Relaxed structures: F-43m CdSe(100) on F-43m GaSb(100)

2 cells of CdSe(100) on 2 of GaSb(100), with [001] along [001]; the film is strained by +0.0% and +0.0% in the plane and +0.1% along its normal. The learned potential PET-MAD placed the film on the substrate, for up to three pairs of terminations. DFT then relaxed up to 6 Å on each side of the interface, with the rest of the substrate held and the rest of the film rigid, and the same atoms of each slab alone.

The interface (16 Cd, 16 Ga, 16 Sb and 16 Se atoms), relaxed in r2SCAN+rVV10:
64
Lattice="4.3202 4.3202 0 -4.3202 4.3202 0 0 0 60.48" pbc="T T F"
Ga -4.312 4.32 7.149
Sb -1.821 4.32 7.264
Sb 1.836 4.323 7.269
Ga -2.161 2.16 8.874
Ga 2.159 2.159 8.871
Sb 0 2.151 10.445
Sb -0.001 6.491 10.445
Ga 0 0 11.964
Ga 0 4.32 11.964
Sb -2.16 4.32 13.492
Sb 2.16 4.32 13.492
Ga -2.16 2.16 15.019
Ga 2.16 2.16 15.019
Sb 0 2.16 16.546
Sb 0 6.48 16.546
Ga 0 0 18.074
Ga 0 4.32 18.074
Sb -2.16 4.32 19.601
Sb 2.16 4.32 19.601
Ga -2.16 2.16 21.129
Ga 2.16 2.16 21.129
Sb 0 2.16 22.656
Sb 0 6.48 22.656
Ga 0 0 24.184
Ga 0 4.32 24.184
Sb -2.173 4.319 25.708
Sb 2.173 4.319 25.708
Ga -2.159 6.479 27.235
Ga 2.161 6.479 27.236
Sb 0.001 2.181 28.752
Sb 0.001 6.456 28.753
Ga 0.001 4.318 30.217
Cd -4.319 4.319 30.379
Se -1.984 4.315 31.762
Se 1.987 4.316 31.762
Cd -2.155 2.154 33.282
Cd -2.155 6.476 33.282
Se 0.005 2.137 34.809
Se 0.004 6.489 34.809
Cd 0.006 4.313 36.33
Cd 0.006 8.633 36.33
Se -2.154 4.313 37.859
Se 2.166 4.313 37.859
Cd -2.154 6.473 39.388
Cd 2.166 6.473 39.388
Se 0.006 2.153 40.917
Se 0.006 6.473 40.917
Cd 0.006 4.313 42.446
Cd 0.006 8.633 42.446
Se -2.154 4.313 43.975
Se 2.166 4.313 43.975
Cd -2.154 6.473 45.504
Cd 2.166 6.473 45.504
Se 0.006 2.153 47.033
Se 0.006 6.473 47.033
Cd 0.006 4.313 48.562
Cd 0.006 8.633 48.562
Se -2.141 4.314 50.079
Se 2.152 4.319 50.079
Cd -2.147 2.156 51.631
Cd -2.155 6.476 51.627
Se 0.009 1.88 53.191
Se 0.008 6.769 53.18
Cd 0.007 4.325 53.301

The strained slab of F-43m CdSe(100) alone (16 Cd and 16 Se atoms), relaxed in r2SCAN+rVV10:
32
Lattice="4.3202 4.3202 0 -4.3202 4.3202 0 0 0 35.84" pbc="T T F"
Cd 0.004 8.623 7.065
Se -1.872 4.309 7.174
Se 1.88 4.311 7.179
Cd -2.153 6.469 8.735
Cd 2.167 6.471 8.74
Se 0.006 2.138 10.286
Se 0.005 6.484 10.286
Cd -4.31 4.31 11.804
Cd 0.01 4.31 11.804
Se -2.15 4.31 13.333
Se 2.171 4.31 13.333
Cd -2.15 2.15 14.862
Cd -2.15 6.47 14.862
Se 0.01 2.15 16.391
Se 0.011 6.47 16.391
Cd -4.31 4.31 17.92
Cd 0.01 4.31 17.92
Se -2.15 4.31 19.449
Se 2.171 4.31 19.449
Cd -2.15 2.15 20.978
Cd -2.15 6.47 20.978
Se 0.01 2.15 22.507
Se 0.011 6.47 22.507
Cd -4.31 4.31 24.036
Cd 0.01 4.31 24.036
Se -2.136 4.311 25.553
Se 2.157 4.316 25.554
Cd -2.143 2.154 27.106
Cd -2.15 6.473 27.101
Se 0.013 1.877 28.666
Se 0.012 6.766 28.655
Cd 0.012 4.322 28.775

The interface (16 Cd, 16 Ga, 16 Sb and 16 Se atoms), relaxed in r2SCAN+rVV10:
64
Lattice="4.3202 4.3202 0 -4.3202 4.3202 0 0 0 64" pbc="T T F"
Sb 2.071 4.321 7.197
Ga 2.164 2.728 9.182
Ga 2.168 5.904 9.185
Sb 0.003 2.159 10.606
Sb 0.004 6.491 10.602
Ga -0.023 4.326 12.146
Ga -4.298 4.324 12.157
Sb -2.16 4.32 13.686
Sb 2.16 4.32 13.686
Ga -2.16 2.16 15.214
Ga 2.16 2.16 15.214
Sb 0 2.16 16.741
Sb 0 6.48 16.741
Ga 0 0 18.268
Ga 0 4.32 18.268
Sb -2.16 4.32 19.796
Sb 2.16 4.32 19.796
Ga -2.16 2.16 21.323
Ga 2.16 2.16 21.323
Sb 0 2.16 22.851
Sb 0 6.48 22.851
Ga 0 0 24.378
Ga 0 4.32 24.378
Sb -2.16 4.32 25.906
Sb 2.16 4.32 25.906
Ga -2.162 2.173 27.432
Ga -2.162 6.467 27.432
Sb -0.003 2.157 28.953
Sb -0.002 6.477 28.954
Ga 0.003 4.316 30.474
Ga 4.311 4.317 30.473
Se 2.157 4.317 31.849
Sb -2.163 4.317 31.975
Cd 2.158 2.208 33.581
Cd 2.156 6.427 33.581
Se -0.003 2.155 35.122
Se -0.003 6.475 35.123
Cd -4.31 4.316 36.651
Cd -0.012 4.314 36.651
Se -2.161 4.315 38.173
Se 2.159 4.315 38.173
Cd -2.161 6.475 39.702
Cd 2.159 6.475 39.702
Se -0.001 2.155 41.231
Se -0.001 6.475 41.231
Cd -0.001 4.315 42.76
Cd -0.001 8.635 42.76
Se -2.161 4.315 44.289
Se 2.159 4.315 44.289
Cd -2.161 6.475 45.818
Cd 2.159 6.475 45.818
Se -0.001 2.155 47.347
Se -0.001 6.475 47.347
Cd -0.001 4.315 48.876
Cd -0.001 8.635 48.876
Se -2.161 4.315 50.405
Se 2.159 4.315 50.405
Cd 2.164 2.177 51.925
Cd 2.168 6.452 51.927
Se 0.004 2.161 53.474
Se 0.005 6.484 53.469
Cd -3.794 4.321 54.927
Cd -0.509 4.328 54.924
Se -2.151 4.305 56.806

The strained slab of F-43m CdSe(100) alone (16 Cd and 16 Se atoms), relaxed in r2SCAN+rVV10:
32
Lattice="4.3202 4.3202 0 -4.3202 4.3202 0 0 0 38.4" pbc="T T F"
Se 2.149 4.311 6.682
Cd 2.154 2.677 8.563
Cd 2.162 5.949 8.56
Se -0.004 2.154 10.023
Se -0.002 6.475 10.017
Cd -4.301 4.312 11.559
Cd -0.019 4.318 11.559
Se -2.16 4.315 13.083
Se 2.161 4.315 13.083
Cd -2.16 6.475 14.612
Cd 2.161 6.475 14.612
Se 0.001 2.155 16.141
Se 0.001 6.475 16.141
Cd 0.001 4.315 17.67
Cd 0.001 8.635 17.67
Se -2.16 4.315 19.199
Se 2.161 4.315 19.199
Cd -2.16 6.475 20.728
Cd 2.161 6.475 20.728
Se 0.001 2.155 22.257
Se 0.001 6.475 22.257
Cd 0.001 4.315 23.786
Cd 0.001 8.635 23.786
Se -2.16 4.315 25.315
Se 2.161 4.315 25.315
Cd 2.165 2.177 26.835
Cd 2.169 6.451 26.837
Se 0.006 2.161 28.384
Se 0.006 6.484 28.379
Cd -3.793 4.32 29.837
Cd -0.508 4.327 29.834
Se -2.15 4.304 31.716

The interface (16 Cd, 16 Ga, 16 Sb and 16 Se atoms), relaxed in r2SCAN+rVV10:
64
Lattice="4.3202 4.3202 0 -4.3202 4.3202 0 0 0 61.44" pbc="T T F"
Ga -4.312 4.32 6.711
Sb -1.821 4.32 6.826
Sb 1.836 4.323 6.83
Ga -2.161 2.16 8.436
Ga 2.159 2.159 8.433
Sb 0 2.151 10.008
Sb -0.001 6.491 10.007
Ga 0 0 11.526
Ga 0 4.32 11.526
Sb -2.16 4.32 13.054
Sb 2.16 4.32 13.054
Ga -2.16 2.16 14.581
Ga 2.16 2.16 14.581
Sb 0 2.16 16.108
Sb 0 6.48 16.108
Ga 0 0 17.636
Ga 0 4.32 17.636
Sb -2.16 4.32 19.163
Sb 2.16 4.32 19.163
Ga -2.16 2.16 20.691
Ga 2.16 2.16 20.691
Sb 0 2.16 22.218
Sb 0 6.48 22.218
Ga 0 0 23.746
Ga 0 4.32 23.746
Sb -2.161 4.314 25.277
Sb 2.16 4.313 25.277
Ga -2.164 6.473 26.8
Ga 2.157 6.473 26.799
Sb -0.004 2.356 28.328
Sb -0.004 6.26 28.327
Se -0.014 8.625 29.731
Ga -0.014 4.309 30.127
Cd -2.182 4.3 31.503
Cd 2.152 4.297 31.507
Se -2.181 6.458 33.06
Se 2.14 6.46 33.057
Cd -0.022 2.146 34.592
Cd -0.02 6.448 34.592
Se -0.023 4.298 36.114
Se 4.297 4.298 36.114
Cd -2.184 4.298 37.643
Cd 2.137 4.298 37.643
Se 2.137 2.138 39.172
Se 2.137 6.458 39.172
Cd -0.023 2.138 40.701
Cd -0.024 6.458 40.701
Se -0.023 4.298 42.23
Se 4.297 4.298 42.23
Cd -2.184 4.298 43.759
Cd 2.137 4.298 43.759
Se 2.137 2.138 45.288
Se 2.137 6.458 45.288
Cd -0.023 2.138 46.817
Cd -0.024 6.458 46.817
Se -0.023 4.298 48.346
Se 4.297 4.298 48.346
Cd -2.207 4.306 49.868
Cd 2.158 4.302 49.866
Se 2.143 2.143 51.415
Se 2.146 6.463 51.41
Cd -0.018 2.664 52.868
Cd -0.011 5.949 52.865
Se -0.034 4.307 54.748
